Relaxed structures from a DFT study of As on N's site next to interstitial H in GaN (P63mc)

They can include metastable forms, forms that only their symmetry keeps from distorting, and reference structures, such as a clean host or a free molecule. Many lattices were held, and may come from another functional. Learned potentials proposed many of the starting structures, and made any amorphous part.

A supercell with the defect (1 As, 36 Ga, 1 H and 35 N atoms, charge +1), relaxed in r2SCAN:
73
Lattice="-7.9599 2.7574 5.1846 7.9599 -2.7574 5.1846 4.7759 8.2721 5.1846" pbc="T T T"
N 0.011 1.822 1.952
Ga -1.627 1 2.604
Ga 1.618 0.963 2.604
N 3.074 3.595 4.411
N 6.347 -1.772 4.538
N 1.566 0.895 4.547
N -3.19 3.677 4.528
N 0.008 3.664 4.541
N -1.603 0.934 4.55
N 4.761 0.949 4.55
Ga 4.784 4.177 4.837
Ga 4.754 -0.887 5.188
Ga -3.185 1.846 5.192
Ga -0.009 1.832 5.191
Ga 3.132 1.793 5.189
Ga 6.403 1.777 5.186
Ga -1.592 4.553 5.181
Ga 1.582 4.597 5.186
Ga 3.116 7.464 5.197
H 4.755 5.986 5.318
N 4.748 -0.881 7.133
N -3.192 1.839 7.139
N -0.013 1.823 7.135
N 3.119 1.779 7.132
N 6.411 1.771 7.134
N -4.765 4.583 7.111
N -1.624 4.555 7.111
N 1.496 4.6 7.132
As 4.775 4.618 7.064
N 8.055 4.591 7.135
N 0.036 7.37 7.127
N 6.419 7.429 7.138
N 3.142 7.456 7.139
Ga -4.811 6.412 7.657
Ga -1.53 6.395 7.654
Ga -1.604 0.932 7.777
Ga 1.549 0.873 7.777
Ga 4.76 0.946 7.77
Ga 7.992 0.878 7.783
Ga -3.201 3.67 7.779
Ga -0.058 3.656 7.771
Ga 9.618 3.675 7.785
Ga 1.608 6.439 7.782
Ga 7.963 6.43 7.78
Ga 0.011 9.192 7.787
Ga 6.61 3.547 7.864
Ga 2.938 3.554 7.864
Ga 4.776 6.743 7.869
N -1.472 6.341 9.596
N 1.598 0.952 9.715
N 0.015 3.656 9.716
N 9.579 3.677 9.736
N 1.608 6.443 9.726
N 7.96 6.437 9.728
N -0.002 9.188 9.74
N -3.183 9.39 9.699
N 3.152 3.669 9.784
N 6.417 3.65 9.789
N 4.774 6.475 9.782
Ga 4.783 4.595 10.317
Ga 0.007 1.838 10.374
Ga 3.192 1.829 10.366
Ga 1.567 4.616 10.371
Ga 7.993 4.609 10.379
Ga 6.383 7.347 10.396
Ga 0.016 7.351 10.368
Ga 3.17 7.376 10.393
Ga -1.516 10.193 10.382
N 1.575 4.611 12.307
N 4.788 4.575 12.313
N 6.371 7.32 12.339
N 3.217 7.362 12.338
Ga 4.787 6.413 12.907

A supercell with the defect (1 As, 36 Ga, 1 H and 35 N atoms, charge +1), relaxed in HSE06:
73
Lattice="-7.9599 2.7574 5.1846 7.9599 -2.7574 5.1846 4.7759 8.2721 5.1846" pbc="T T T"
N 0.011 1.823 1.952
Ga -1.627 0.999 2.602
Ga 1.619 0.964 2.602
N 3.079 3.595 4.412
N 6.347 -1.773 4.539
N 1.567 0.896 4.547
N -3.19 3.677 4.53
N 0.008 3.664 4.541
N -1.603 0.934 4.551
N 4.761 0.948 4.551
Ga 4.783 4.173 4.834
Ga 4.754 -0.888 5.187
Ga -3.185 1.846 5.191
Ga -0.008 1.832 5.19
Ga 3.133 1.792 5.188
Ga 6.404 1.776 5.185
Ga -1.591 4.553 5.181
Ga 1.583 4.596 5.185
Ga 3.116 7.464 5.197
H 4.757 5.994 5.323
N 4.748 -0.882 7.134
N -3.192 1.839 7.139
N -0.013 1.823 7.136
N 3.119 1.779 7.133
N 6.412 1.771 7.134
N -4.766 4.584 7.112
N -1.623 4.556 7.111
N 1.497 4.598 7.133
As 4.775 4.618 7.064
N 8.054 4.59 7.136
N 0.035 7.369 7.127
N 6.418 7.43 7.139
N 3.142 7.456 7.14
Ga -4.811 6.412 7.656
Ga -1.53 6.394 7.654
Ga -1.604 0.932 7.776
Ga 1.549 0.873 7.776
Ga 4.76 0.945 7.77
Ga 7.991 0.878 7.783
Ga -3.2 3.671 7.778
Ga -0.058 3.657 7.769
Ga 9.617 3.675 7.784
Ga 1.608 6.438 7.781
Ga 7.962 6.43 7.779
Ga 0.01 9.192 7.786
Ga 6.613 3.545 7.866
Ga 2.936 3.551 7.865
Ga 4.776 6.746 7.869
N -1.476 6.342 9.596
N 1.599 0.952 9.716
N 0.015 3.656 9.716
N 9.579 3.678 9.736
N 1.607 6.443 9.727
N 7.96 6.437 9.729
N -0.003 9.189 9.74
N -3.183 9.39 9.701
N 3.151 3.669 9.784
N 6.417 3.65 9.789
N 4.773 6.476 9.781
Ga 4.782 4.595 10.314
Ga 0.007 1.839 10.373
Ga 3.192 1.829 10.366
Ga 1.567 4.616 10.372
Ga 7.992 4.609 10.379
Ga 6.382 7.347 10.394
Ga 0.015 7.351 10.367
Ga 3.169 7.376 10.392
Ga -1.516 10.195 10.382
N 1.577 4.61 12.308
N 4.787 4.576 12.315
N 6.37 7.321 12.338
N 3.216 7.361 12.338
Ga 4.786 6.415 12.904

A supercell with the defect (1 As, 36 Ga, 1 H and 35 N atoms, charge +1), relaxed in PBEsol:
73
Lattice="-7.9599 2.7574 5.1846 7.9599 -2.7574 5.1846 4.7759 8.2721 5.1846" pbc="T T T"
N 0.011 1.822 1.952
Ga -1.628 1.001 2.604
Ga 1.62 0.965 2.604
N 3.07 3.593 4.408
N 6.347 -1.771 4.539
N 1.566 0.895 4.547
N 4.76 0.948 4.55
N -3.19 3.677 4.528
N 0.009 3.664 4.541
N -1.603 0.934 4.551
Ga 4.783 4.165 4.828
Ga 4.754 -0.888 5.188
Ga -3.186 1.846 5.192
Ga -0.009 1.832 5.191
Ga 3.132 1.792 5.19
Ga 6.403 1.776 5.187
Ga -1.592 4.552 5.18
Ga 1.583 4.598 5.186
Ga 3.117 7.463 5.197
H 4.76 5.977 5.336
N 4.747 -0.879 7.133
N -3.192 1.839 7.139
N -0.012 1.823 7.135
N 3.118 1.779 7.132
N 6.411 1.77 7.134
N -4.765 4.583 7.11
N -1.625 4.554 7.11
N 1.494 4.601 7.132
As 4.775 4.62 7.062
N 8.057 4.592 7.134
N 0.037 7.37 7.126
N 6.421 7.43 7.138
N 3.141 7.458 7.139
Ga -4.811 6.413 7.653
Ga -1.529 6.394 7.651
Ga -1.603 0.932 7.777
Ga 1.549 0.872 7.777
Ga 4.759 0.947 7.771
Ga 7.992 0.878 7.784
Ga -3.201 3.671 7.779
Ga -0.059 3.656 7.77
Ga 9.619 3.675 7.785
Ga 1.609 6.44 7.783
Ga 7.963 6.431 7.781
Ga 0.011 9.193 7.788
Ga 6.616 3.546 7.865
Ga 2.933 3.552 7.864
Ga 4.776 6.751 7.869
N -1.469 6.338 9.592
N 1.599 0.953 9.715
N 0.015 3.655 9.715
N 9.579 3.678 9.735
N 1.607 6.444 9.727
N 7.96 6.437 9.728
N -0.002 9.19 9.74
N -3.183 9.394 9.702
N 3.151 3.67 9.783
N 6.418 3.65 9.788
N 4.773 6.476 9.78
Ga 4.782 4.596 10.312
Ga 0.007 1.838 10.375
Ga 3.192 1.829 10.366
Ga 1.566 4.617 10.371
Ga 7.993 4.609 10.379
Ga 6.382 7.346 10.397
Ga 0.014 7.352 10.368
Ga 3.17 7.376 10.394
Ga -1.516 10.194 10.382
N 1.575 4.612 12.307
N 4.788 4.575 12.31
N 6.371 7.319 12.339
N 3.219 7.361 12.339
Ga 4.788 6.412 12.912

A supercell with the defect (1 As, 36 Ga, 1 H and 35 N atoms, charge +1), relaxed in RPBE:
73
Lattice="-7.9599 2.7574 5.1846 7.9599 -2.7574 5.1846 4.7759 8.2721 5.1846" pbc="T T T"
N 0.011 1.819 1.952
Ga -1.627 1 2.604
Ga 1.619 0.961 2.606
N 3.072 3.603 4.405
N 6.349 -1.776 4.538
N 1.57 0.896 4.549
N 4.761 0.95 4.55
N -3.191 3.676 4.525
N 0.009 3.664 4.54
N -1.601 0.932 4.551
Ga 4.782 4.233 4.794
Ga 4.755 -0.886 5.187
Ga -3.184 1.846 5.193
Ga -0.007 1.832 5.19
Ga 3.139 1.806 5.188
Ga 6.396 1.79 5.185
Ga -1.592 4.55 5.178
Ga 1.584 4.597 5.187
Ga 3.113 7.459 5.195
H 4.76 6.013 5.4
N 4.748 -0.879 7.132
N -3.192 1.837 7.139
N -0.013 1.822 7.135
N 3.117 1.779 7.13
N 6.409 1.771 7.132
N -4.766 4.579 7.109
N -1.627 4.552 7.108
N 1.492 4.602 7.132
As 4.774 4.611 7.054
N 8.057 4.592 7.133
N 0.041 7.371 7.125
N 6.419 7.425 7.136
N 3.143 7.454 7.137
Ga -4.815 6.409 7.648
Ga -1.524 6.392 7.647
Ga -1.604 0.932 7.777
Ga 1.547 0.87 7.775
Ga 7.991 0.877 7.783
Ga 4.759 0.95 7.768
Ga -3.202 3.669 7.781
Ga -0.061 3.655 7.771
Ga 9.618 3.673 7.785
Ga 1.613 6.437 7.782
Ga 7.961 6.429 7.78
Ga 0.016 9.19 7.789
Ga 6.614 3.547 7.864
Ga 2.933 3.552 7.864
Ga 4.776 6.739 7.873
N -1.471 6.349 9.59
N 1.594 0.949 9.714
N 0.01 3.658 9.716
N 9.576 3.675 9.734
N 1.608 6.445 9.727
N 7.96 6.438 9.728
N 0.002 9.188 9.739
N -3.183 9.352 9.716
N 6.417 3.65 9.79
N 3.149 3.668 9.785
N 4.775 6.474 9.786
Ga 4.782 4.592 10.306
Ga 0.005 1.839 10.376
Ga 3.191 1.825 10.364
Ga 1.562 4.618 10.369
Ga 7.994 4.61 10.378
Ga 6.385 7.348 10.399
Ga 0.013 7.352 10.368
Ga 3.17 7.376 10.396
Ga -1.512 10.189 10.381
N 1.571 4.612 12.304
N 4.788 4.568 12.309
N 6.371 7.315 12.345
N 3.221 7.359 12.345
Ga 4.788 6.403 12.902
